Relaxed crystal structures

LiMgAgSi (F-43m), relaxed in r2SCAN+rVV10:
{"group": "F-43m", "cell": {"a": 6.322}, "sites": [["Si", "4a", 0, 0, 0], ["Ag", "4c", 0.25, 0.25, 0.25], ["Li", "4b", 0.5, 0.5, 0.5], ["Mg", "4d", 0.75, 0.75, 0.75]]}

Li4Ag2BiSb (P-4m2), relaxed in r2SCAN+rVV10:
{"group": "P-4m2", "cell": {"a": 4.707, "c": 6.69}, "sites": [["Sb", "1a", 0, 0, 0], ["Bi", "1c", 0.5, 0.5, 0.5], ["Ag", "2g", 0, 0.5, 0.2392], ["Li", "2g", 0, 0.5, 0.7552], ["Li", "1b", 0.5, 0.5, 0], ["Li", "1d", 0, 0, 0.5]]}

NaLi3Ag2Sb2 (P-4m2), relaxed in r2SCAN+rVV10:
{"group": "P-4m2", "cell": {"a": 4.735, "c": 6.699}, "sites": [["Sb", "1a", 0, 0, 0], ["Sb", "1c", 0.5, 0.5, 0.5], ["Ag", "2g", 0, 0.5, 0.2617], ["Li", "2g", 0, 0.5, 0.7441], ["Na", "1b", 0.5, 0.5, 0], ["Li", "1d", 0, 0, 0.5]]}

Li4CuAgSb2 (P-4m2), relaxed in r2SCAN+rVV10:
{"group": "P-4m2", "cell": {"a": 4.526, "c": 6.49}, "sites": [["Cu", "1a", 0, 0, 0], ["Ag", "1c", 0.5, 0.5, 0.5], ["Sb", "2g", 0, 0.5, 0.2346], ["Li", "2g", 0, 0.5, 0.7625], ["Li", "1b", 0.5, 0.5, 0], ["Li", "1d", 0, 0, 0.5]]}

NaLi3CuAgSb2 (Pmm2), relaxed in r2SCAN+rVV10:
{"group": "Pmm2", "cell": {"a": 4.634, "b": 4.603, "c": 6.604}, "sites": [["Cu", "1a", 0, 0, 0.013], ["Ag", "1d", 0.5, 0.5, 0.4862], ["Sb", "1b", 0, 0.5, 0.2356], ["Sb", "1c", 0.5, 0, 0.7648], ["Na", "1b", 0, 0.5, 0.7529], ["Li", "1c", 0.5, 0, 0.2339], ["Li", "1d", 0.5, 0.5, 0.0035], ["Li", "1a", 0, 0, 0.49]]}

Li8Ag4BiSb3 (P-43m), relaxed in r2SCAN+rVV10:
{"group": "P-43m", "cell": {"a": 6.624}, "sites": [["Bi", "1a", 0, 0, 0], ["Sb", "3c", 0, 0.5, 0.5], ["Ag", "4e", 0.2552, 0.2552, 0.2552], ["Li", "4e", 0.7475, 0.7475, 0.7475], ["Li", "1b", 0.5, 0.5, 0.5], ["Li", "3d", 0.5, 0, 0]]}

Li5AgSb2 (P-4m2), relaxed in r2SCAN:
{"group": "P-4m2", "cell": {"a": 4.67, "c": 6.531}, "sites": [["Ag", "1a", 0, 0, 0], ["Li", "1c", 0.5, 0.5, 0.5], ["Sb", "2g", 0, 0.5, 0.2596], ["Li", "2g", 0, 0.5, 0.7594], ["Li", "1b", 0.5, 0.5, 0], ["Li", "1d", 0, 0, 0.5]]}

Li4AgAuSb2 (P-4m2), relaxed in r2SCAN:
{"group": "P-4m2", "cell": {"a": 4.654, "c": 6.593}, "sites": [["Au", "1a", 0, 0, 0], ["Ag", "1c", 0.5, 0.5, 0.5], ["Sb", "2g", 0, 0.5, 0.2506], ["Li", "2g", 0, 0.5, 0.7627], ["Li", "1b", 0.5, 0.5, 0], ["Li", "1d", 0, 0, 0.5]]}

Li8CuAg2AuSb4 (I-42m), relaxed in r2SCAN:
{"group": "I-42m", "cell": {"a": 6.503, "c": 13.101}, "sites": [["Cu", "2a", 0, 0, 0], ["Au", "2b", 0, 0, 0.5], ["Ag", "4d", 0, 0.5, 0.25], ["Sb", "8i", 0.2372, 0.2372, 0.1211], ["Li", "8i", 0.2582, 0.2582, 0.3814], ["Li", "4c", 0, 0.5, 0], ["Li", "4e", 0, 0, 0.2642]]}

Li16Cu3Ag4AuSb8 (P-4m2), relaxed in r2SCAN+rVV10:
{"group": "P-4m2", "cell": {"a": 9.093, "c": 6.52}, "sites": [["Au", "1a", 0, 0, 0], ["Cu", "1b", 0.5, 0.5, 0], ["Cu", "2g", 0, 0.5, -0.0033], ["Ag", "4i", 0.2525, 0.2525, 0.5], ["Sb", "4j", 0.2606, 0, 0.7551], ["Sb", "4k", 0.2512, 0.5, 0.7685], ["Li", "4j", 0.2495, 0, 0.2406], ["Li", "4k", 0.2487, 0.5, 0.2356], ["Li", "4h", 0.2468, 0.2468, 0], ["Li", "1d", 0, 0, 0.5], ["Li", "1c", 0.5, 0.5, 0.5], ["Li", "2g", 0, 0.5, 0.5155]]}

Li4CuAgSb2 (I-42d), relaxed in r2SCAN+rVV10:
{"group": "I-42d", "cell": {"a": 6.443, "c": 12.792}, "sites": [["Cu", "4a", 0, 0, 0], ["Ag", "4b", 0, 0, 0.5], ["Sb", "8d", 0.2283, 0.25, 0.125], ["Li", "8d", 0.771, 0.25, 0.125], ["Li", "8c", 0, 0, 0.2608]]}

Li4CuAgSb2 (Pmma), relaxed in r2SCAN+rVV10:
{"group": "Pmma", "cell": {"a": 8.376, "b": 4.543, "c": 7.934}, "sites": [["Cu", "2e", 0.25, 0, -0.0035], ["Ag", "2f", 0.25, 0.5, 0.5032], ["Sb", "2e", 0.25, 0, 0.3185], ["Sb", "2f", 0.25, 0.5, 0.8443], ["Li", "4i", 0.588, 0, 0.3303], ["Li", "4j", 0.5873, 0.5, 0.8362]]}

Li4CuAgSb2 (P2/m), relaxed in r2SCAN+rVV10:
{"group": "P2/m", "cell": {"a": 8.35, "b": 4.523, "c": 7.921, "beta": 89.39}, "sites": [["Cu", "2m", 0.2649, 0, -0.0027], ["Ag", "2n", 0.3017, 0.5, 0.5007], ["Sb", "2m", 0.2411, 0, 0.3196], ["Sb", "2n", 0.2505, 0.5, 0.8419], ["Li", "2m", 0.5764, 0, 0.3229], ["Li", "2m", 0.902, 0, 0.3373], ["Li", "2n", 0.5881, 0.5, 0.8413], ["Li", "2n", 0.9127, 0.5, 0.8341]]}
